Relaxed structures from a DFT study of the reaction N-SiH2I* + NH2 → N-SiHI* + NH3 (hydrogen abstraction by a radical; following N-H* + SiH2I2 → N-SiH2I* + HI; the grafted Si is bonded to one NH of the surface) on β-Si3N4(0001) with 6.0 NH2 and 6.0 NH per nm²

They can include metastable forms, forms that only their symmetry keeps from distorting, and reference structures, such as a clean host or a free molecule. Many lattices were held, and may come from another functional. Learned potentials proposed many of the starting structures, and made any amorphous part.

A slab (48 H, 1 I, 70 N and 46 Si atoms, net moment 1 μB), relaxed in r2SCAN+rVV10 with the first 60 atoms held:
165
Lattice="13.1581 0 0 -6.5791 11.3953 0 0 0 25" pbc="T T F"
H 10.907 0.976 6
H 6.859 1.361 6
H 1.971 1.461 6
H 4.328 4.775 6
H 0.28 5.159 6
H 8.55 5.26 6
H -2.251 8.573 6
H 6.859 8.958 6
H 1.971 9.058 6
H 4.546 1.866 6.36
H -0.657 2.727 6.36
H 9.268 3.005 6.359
H -2.033 5.664 6.36
H 5.922 6.525 6.36
H 2.69 6.803 6.359
H 4.546 9.463 6.36
H -0.657 10.323 6.36
H -3.89 10.602 6.359
N 8.772 0 7.197
Si 10.487 0.212 7.197
Si 7.731 1.378 7.197
Si 1.52 2.207 7.197
N -0.203 2.392 7.197
N 4.609 2.426 7.197
N 8.752 2.779 7.197
N 2.193 3.798 7.197
Si 3.908 4.011 7.197
Si 1.152 5.177 7.197
Si 8.099 6.006 7.197
N -1.97 6.225 7.197
N 6.376 6.19 7.197
N 2.173 6.577 7.197
N -4.386 7.597 7.197
Si -2.672 7.809 7.197
Si 7.731 8.975 7.197
Si 1.52 9.804 7.197
N -0.203 9.989 7.197
N 4.609 10.023 7.197
N -4.406 10.375 7.197
N 4.386 0 8.649
N 10.985 1.02 8.649
N 1.97 1.372 8.649
N 6.782 1.406 8.649
Si 5.059 1.591 8.649
Si -1.152 2.42 8.649
Si 9.251 3.586 8.649
N -2.193 3.798 8.649
N 4.406 4.818 8.649
N 0.203 5.205 8.649
N 8.549 5.171 8.649
Si -1.52 5.39 8.649
Si 5.427 6.218 8.649
Si 2.672 7.384 8.649
N 4.386 7.597 8.649
N -2.173 8.617 8.649
N 1.97 8.969 8.649
N 6.782 9.003 8.649
Si 5.059 9.188 8.649
Si -1.152 10.017 8.649
Si -3.908 11.183 8.649
Si 10.493 0.201 10.104
Si 7.738 1.39 10.103
Si 1.504 2.207 10.102
N -0.22 2.391 10.095
N 4.618 2.414 10.095
N 8.76 2.791 10.093
N 2.192 3.799 10.131
Si 3.914 3.998 10.101
Si 1.158 5.188 10.102
Si 8.087 6.007 10.102
N -1.961 6.212 10.095
N 6.361 6.191 10.094
N 2.183 6.59 10.094
N -4.385 7.598 10.13
Si -2.664 7.798 10.103
Si 7.739 8.987 10.101
Si 1.504 9.804 10.1
N -0.22 9.988 10.095
N 4.616 10.01 10.094
N -4.4 10.39 10.094
N 2.192 11.393 10.134
Si 2.674 7.4 11.55
N 4.384 0.001 11.644
N 10.988 1 11.558
N 1.952 1.376 11.555
N 6.796 1.419 11.557
Si 5.077 1.586 11.555
Si -1.165 2.405 11.558
Si 9.246 3.602 11.554
N -2.193 3.798 11.646
N 4.411 4.803 11.555
N 0.216 5.225 11.557
N 8.532 5.175 11.554
Si -1.506 5.385 11.556
Si 5.42 6.207 11.555
N -2.167 8.599 11.557
N 1.948 8.97 11.558
N 6.796 9.016 11.555
Si 5.079 9.189 11.554
Si -1.167 10.007 11.556
Si -3.913 11.199 11.556
N 4.39 7.6 11.65
N -0.152 2.424 12.934
N 4.564 2.45 12.937
N 8.752 2.728 12.934
N 6.423 6.218 12.937
N -2.019 6.251 12.937
N 2.198 6.511 12.94
N -0.16 10.03 12.937
N 4.568 10.062 12.933
N -4.405 10.322 12.937
Si 10.478 0.24 13.037
Si 7.718 1.371 13.026
Si 1.539 2.208 13.019
Si 3.902 4.019 13.015
Si 1.144 5.154 13.017
Si 8.119 6.004 13.02
Si -2.682 7.824 13.022
Si 7.726 8.959 13.017
Si 1.529 9.827 13.006
N 8.771 0.004 13.194
N 2.197 3.798 13.181
N 8.77 7.595 13.182
H 4.149 1.817 13.621
H 9.508 2.691 13.618
H -0.498 3.092 13.622
H -2.438 5.617 13.62
H 2.999 6.382 13.567
H 6.084 6.898 13.619
H 4.236 9.423 13.65
H -3.643 10.269 13.616
H -0.5 10.704 13.626
H 1.839 7.886 14.17
N 10.911 1.13 14.429
N 6.723 1.299 14.429
N 2.107 1.378 14.423
N 4.336 4.937 14.416
N 0.147 5.106 14.424
N 8.681 5.174 14.425
N -2.25 8.732 14.421
N 1.994 8.882 14.388
N 6.721 8.899 14.428
H 5.318 5.142 14.548
H -0.527 5.852 14.544
H 1.804 0.423 14.557
H 11.866 1.392 14.611
H 6.052 2.043 14.566
H 8.375 4.223 14.576
H -1.276 8.956 14.575
H 6.112 9.691 14.587
H 10.315 1.125 15.248
H 7.23 1.096 15.282
H 2.054 1.91 15.281
H 3.905 4.619 15.274
H 0.644 4.917 15.285
H 8.652 5.714 15.28
H -2.69 8.434 15.281
H 7.225 8.659 15.272
Si 2.251 9.228 16.011
H 3.108 10.416 16.222
H 2.783 8.04 16.714
N 9.2 1.342 17.134
I 0.178 9.796 17.31
H 8.429 0.827 17.582
H 9.893 1.438 17.887

A slab (48 H, 1 I, 70 N and 46 Si atoms, net moment 1 μB), relaxed in r2SCAN+rVV10 with the first 60 atoms held:
165
Lattice="13.1581 0 0 -6.5791 11.3953 0 0 0 25" pbc="T T F"
H 10.907 0.976 6
H 6.859 1.361 6
H 1.971 1.461 6
H 4.328 4.775 6
H 0.28 5.159 6
H 8.55 5.26 6
H -2.251 8.573 6
H 6.859 8.958 6
H 1.971 9.058 6
H 4.546 1.866 6.36
H -0.657 2.727 6.36
H 9.268 3.005 6.359
H -2.033 5.664 6.36
H 5.922 6.525 6.36
H 2.69 6.803 6.359
H 4.546 9.463 6.36
H -0.657 10.323 6.36
H -3.89 10.602 6.359
N 8.772 0 7.197
Si 10.487 0.212 7.197
Si 7.731 1.378 7.197
Si 1.52 2.207 7.197
N -0.203 2.392 7.197
N 4.609 2.426 7.197
N 8.752 2.779 7.197
N 2.193 3.798 7.197
Si 3.908 4.011 7.197
Si 1.152 5.177 7.197
Si 8.099 6.006 7.197
N -1.97 6.225 7.197
N 6.376 6.19 7.197
N 2.173 6.577 7.197
N -4.386 7.597 7.197
Si -2.672 7.809 7.197
Si 7.731 8.975 7.197
Si 1.52 9.804 7.197
N -0.203 9.989 7.197
N 4.609 10.023 7.197
N -4.406 10.375 7.197
N 4.386 0 8.649
N 10.985 1.02 8.649
N 1.97 1.372 8.649
N 6.782 1.406 8.649
Si 5.059 1.591 8.649
Si -1.152 2.42 8.649
Si 9.251 3.586 8.649
N -2.193 3.798 8.649
N 4.406 4.818 8.649
N 0.203 5.205 8.649
N 8.549 5.171 8.649
Si -1.52 5.39 8.649
Si 5.427 6.218 8.649
Si 2.672 7.384 8.649
N 4.386 7.597 8.649
N -2.173 8.617 8.649
N 1.97 8.969 8.649
N 6.782 9.003 8.649
Si 5.059 9.188 8.649
Si -1.152 10.017 8.649
Si -3.908 11.183 8.649
N 8.77 0 10.134
Si 10.493 0.203 10.107
Si 7.737 1.392 10.105
Si 1.503 2.208 10.101
N -0.221 2.389 10.096
N 4.619 2.413 10.095
N 8.76 2.793 10.093
N 2.192 3.799 10.132
Si 3.914 3.997 10.101
Si 1.158 5.19 10.103
Si 8.087 6.007 10.101
N -1.961 6.212 10.095
N 6.362 6.189 10.093
N 2.183 6.591 10.095
N -4.386 7.598 10.129
Si -2.666 7.796 10.101
Si 7.739 8.987 10.101
Si 1.506 9.806 10.1
N -0.219 9.988 10.095
N 4.615 10.01 10.093
N -4.4 10.39 10.094
Si -1.171 10.005 11.549
N 4.384 0.001 11.646
N 10.985 0.997 11.563
N 1.952 1.379 11.555
N 6.799 1.426 11.562
Si 5.08 1.587 11.556
Si -1.167 2.401 11.56
Si 9.25 3.604 11.551
N -2.19 3.799 11.644
N 4.414 4.801 11.555
N 0.218 5.23 11.559
N 8.535 5.178 11.554
Si -1.504 5.386 11.556
Si 5.42 6.207 11.553
Si 2.674 7.401 11.551
N 4.39 7.598 11.645
N -2.173 8.599 11.555
N 1.948 8.971 11.557
N 6.796 9.016 11.554
Si 5.077 9.187 11.552
Si -3.915 11.201 11.554
N -0.152 2.427 12.932
N 4.549 2.444 12.938
N 8.758 2.732 12.93
N 6.424 6.222 12.935
N -2.018 6.252 12.937
N 2.202 6.517 12.946
N -0.16 10.016 12.927
N 4.56 10.055 12.925
N -4.405 10.324 12.936
Si 7.727 1.377 13.038
Si 1.536 2.213 13.017
Si 3.9 4.022 13.015
Si 1.144 5.162 13.021
Si 8.119 6.007 13.019
Si -2.683 7.823 13.021
Si 7.723 8.963 13.018
Si 1.533 9.826 13.006
Si 10.481 0.236 13.052
N 8.766 0.005 13.198
N 2.196 3.803 13.181
N -4.388 7.599 13.184
H 4.085 1.814 13.596
H 9.499 2.717 13.629
H -0.506 3.083 13.629
H -2.425 5.618 13.626
H 3.007 6.379 13.566
H 6.082 6.897 13.619
H -3.648 10.282 13.62
H 4.266 9.423 13.662
H -0.575 10.578 13.664
H 1.911 7.897 14.215
N 2.109 1.381 14.42
N 4.34 4.937 14.414
N 0.148 5.111 14.429
N 8.667 5.17 14.429
N -2.24 8.721 14.429
N 1.984 8.907 14.407
N 6.724 8.906 14.43
N 10.943 1.073 14.453
N 6.818 1.475 14.49
H 5.972 2.03 14.472
H 5.323 5.134 14.547
H 1.79 0.431 14.555
H 11.899 1.346 14.607
H 8.32 4.229 14.565
H -0.517 5.862 14.557
H -1.258 8.855 14.628
H 6.12 9.7 14.603
H 6.73 0.677 15.106
H 10.342 1.179 15.27
H 2.045 1.914 15.277
H 3.909 4.621 15.273
H 0.645 4.911 15.287
H 8.596 5.712 15.281
H -2.731 8.448 15.271
H 7.232 8.657 15.271
H 8.248 2.059 16.05
Si 2.266 9.373 16.006
N 9.059 2.017 16.671
H 2.665 8.165 16.788
H 9.33 2.97 16.891
I 0.209 10.189 17.22
H 8.746 1.585 17.533

A slab (45 H, 1 I, 69 N and 46 Si atoms, net moment 1 μB), relaxed in r2SCAN+rVV10 with the first 60 atoms held:
161
Lattice="13.1581 0 0 -6.5791 11.3953 0 0 0 25" pbc="T T F"
H 10.907 0.976 6
H 6.859 1.361 6
H 1.971 1.461 6
H 4.328 4.775 6
H 0.28 5.159 6
H 8.55 5.26 6
H -2.251 8.573 6
H 6.859 8.958 6
H 1.971 9.058 6
H 4.546 1.866 6.36
H -0.657 2.727 6.36
H 9.268 3.005 6.359
H -2.033 5.664 6.36
H 5.922 6.525 6.36
H 2.69 6.803 6.359
H 4.546 9.463 6.36
H -0.657 10.323 6.36
H -3.89 10.602 6.359
N 8.772 0 7.197
Si 10.487 0.212 7.197
Si 7.731 1.378 7.197
Si 1.52 2.207 7.197
N -0.203 2.392 7.197
N 4.609 2.426 7.197
N 8.752 2.779 7.197
N 2.193 3.798 7.197
Si 3.908 4.011 7.197
Si 1.152 5.177 7.197
Si 8.099 6.006 7.197
N -1.97 6.225 7.197
N 6.376 6.19 7.197
N 2.173 6.577 7.197
N -4.386 7.597 7.197
Si -2.672 7.809 7.197
Si 7.731 8.975 7.197
Si 1.52 9.804 7.197
N -0.203 9.989 7.197
N 4.609 10.023 7.197
N -4.406 10.375 7.197
N 4.386 0 8.649
N 10.985 1.02 8.649
N 1.97 1.372 8.649
N 6.782 1.406 8.649
Si 5.059 1.591 8.649
Si -1.152 2.42 8.649
Si 9.251 3.586 8.649
N -2.193 3.798 8.649
N 4.406 4.818 8.649
N 0.203 5.205 8.649
N 8.549 5.171 8.649
Si -1.52 5.39 8.649
Si 5.427 6.218 8.649
Si 2.672 7.384 8.649
N 4.386 7.597 8.649
N -2.173 8.617 8.649
N 1.97 8.969 8.649
N 6.782 9.003 8.649
Si 5.059 9.188 8.649
Si -1.152 10.017 8.649
Si -3.908 11.183 8.649
Si 10.492 0.202 10.103
Si 7.738 1.391 10.103
Si 1.504 2.207 10.103
N -0.221 2.391 10.096
N 4.618 2.413 10.094
N 8.76 2.791 10.094
N 2.192 3.798 10.132
Si 3.913 3.998 10.101
Si 1.158 5.188 10.102
Si 8.087 6.007 10.102
N -1.961 6.212 10.094
N 6.361 6.19 10.093
N 2.183 6.589 10.094
N -4.385 7.597 10.131
Si -2.664 7.798 10.103
Si 7.74 8.987 10.101
Si 1.503 9.803 10.1
N -0.22 9.988 10.095
N 4.617 10.011 10.094
N -4.4 10.39 10.094
N 2.192 11.393 10.135
Si 2.675 7.398 11.55
N 4.383 0.001 11.643
N 10.986 1.003 11.558
N 1.948 1.376 11.557
N 6.797 1.42 11.556
Si 5.078 1.586 11.555
Si -1.165 2.408 11.558
Si 9.246 3.601 11.555
N -2.193 3.799 11.646
N 4.409 4.803 11.554
N 0.216 5.226 11.558
N 8.532 5.175 11.555
Si -1.506 5.387 11.557
Si 5.42 6.205 11.554
N 4.39 7.598 11.647
N -2.17 8.599 11.557
N 1.946 8.967 11.556
N 6.797 9.016 11.555
Si 5.08 9.186 11.551
Si -1.169 10.006 11.555
Si -3.915 11.2 11.557
N -0.159 2.422 12.938
N 4.56 2.451 12.934
N 8.754 2.724 12.934
N 6.424 6.219 12.936
N -2.019 6.252 12.937
N 2.202 6.512 12.943
N -0.165 10.024 12.936
N 4.563 10.057 12.928
N -4.406 10.323 12.939
Si 10.473 0.233 13.026
Si 7.717 1.37 13.029
Si 1.535 2.209 13.021
Si 3.898 4.019 13.014
Si 1.143 5.158 13.02
Si 8.119 6.006 13.02
Si -2.681 7.826 13.025
Si 7.725 8.96 13.019
Si 1.524 9.82 13.005
N 2.193 3.799 13.18
N -4.387 7.597 13.183
N 2.188 11.394 13.195
H 4.15 1.818 13.621
H 9.502 2.69 13.627
H -0.502 3.095 13.625
H -2.434 5.619 13.622
H 3.007 6.37 13.561
H 6.084 6.899 13.617
H 4.236 9.418 13.646
H -3.645 10.272 13.619
H -0.508 10.698 13.623
H 1.909 7.885 14.197
N 10.909 1.128 14.433
N 6.716 1.306 14.419
N 2.102 1.379 14.425
N 4.334 4.938 14.413
N 0.145 5.107 14.424
N 8.679 5.173 14.424
N -2.248 8.73 14.428
N 1.993 8.894 14.396
N 6.717 8.895 14.426
H 5.315 5.144 14.545
H -0.526 5.854 14.548
H 1.803 0.423 14.557
H 11.887 1.339 14.58
H 6.042 2.039 14.582
H 8.363 4.223 14.569
H -1.273 8.946 14.59
H 6.106 9.685 14.592
H 10.458 0.82 15.285
H 7.125 0.959 15.277
H 2.045 1.91 15.284
H 3.902 4.626 15.273
H 0.64 4.911 15.285
H 8.644 5.71 15.281
H -2.701 8.438 15.283
H 7.212 8.642 15.272
Si 2.357 9.34 15.982
H 2.821 8.133 16.726
I 0.421 10.197 17.315
